Relaxed crystal structures

Zr2Be2S (P-6m2), relaxed in r2SCAN:
{"group": "P-6m2", "cell": {"a": 3.576, "c": 6.942}, "sites": [["Zr", "2g", 0, 0, 0.251], ["Be", "1c", "1/3", "2/3", 0], ["Be", "1e", "2/3", "1/3", 0], ["S", "1d", "1/3", "2/3", 0.5]]}

Zr2BeSiS (P-6m2), relaxed in r2SCAN:
{"group": "P-6m2", "cell": {"a": 3.63, "c": 7.042}, "sites": [["Zr", "2g", 0, 0, 0.2524], ["Be", "1c", "1/3", "2/3", 0], ["Si", "1e", "2/3", "1/3", 0], ["S", "1d", "1/3", "2/3", 0.5]]}

Zr3O4S2 (I4/mmm), relaxed in r2SCAN:
{"group": "I4/mmm", "cell": {"a": 3.599, "c": 17.852}, "sites": [["Zr", "2a", 0, 0, 0], ["Zr", "4e", 0, 0, 0.3586], ["O", "8g", 0, 0.5, 0.0709], ["S", "4e", 0, 0, 0.204]]}

Zr3O4S2 (P-3m1), relaxed in r2SCAN:
{"group": "P-3m1", "cell": {"a": 3.617, "c": 12.254}, "sites": [["Zr", "1a", 0, 0, 0], ["Zr", "2d", "1/3", "2/3", 0.2379], ["O", "2d", "1/3", "2/3", 0.0595], ["O", "2c", 0, 0, 0.1791], ["S", "2d", "2/3", "1/3", 0.3602]]}

Zr3O4S2 (Imm2), relaxed in r2SCAN:
{"group": "Imm2", "cell": {"a": 3.694, "b": 13.209, "c": 5.47}, "sites": [["Zr", "2a", 0, 0, 0], ["Zr", "4d", 0, 0.3731, 0.9542], ["O", "2b", 0, 0.5, 0.6698], ["O", "2b", 0, 0.5, 0.1845], ["O", "4d", 0, 0.1096, 0.299], ["S", "4d", 0, 0.1844, 0.7932]]}
